Relaxed crystal structures

KBa4O5 (I4/m), relaxed in r2SCAN+rVV10:
{"group": "I4/m", "cell": {"a": 8.59, "c": 5.542}, "sites": [["K", "2a", 0, 0, 0], ["Ba", "8h", 0.2022, 0.3954, 0], ["O", "2b", 0, 0, 0.5], ["O", "8h", 0.315, 0.1013, 0]]}

Ba3LaO4 (R-3m), relaxed in r2SCAN+rVV10:
{"group": "R-3m", "cell": {"a": 3.797, "c": 37.889}, "sites": [["La", "3a", 0, 0, 0], ["Ba", "3b", 0, 0, 0.5], ["Ba", "6c", 0, 0, 0.2509], ["O", "6c", 0, 0, 0.123], ["O", "6c", 0, 0, 0.3662]]}
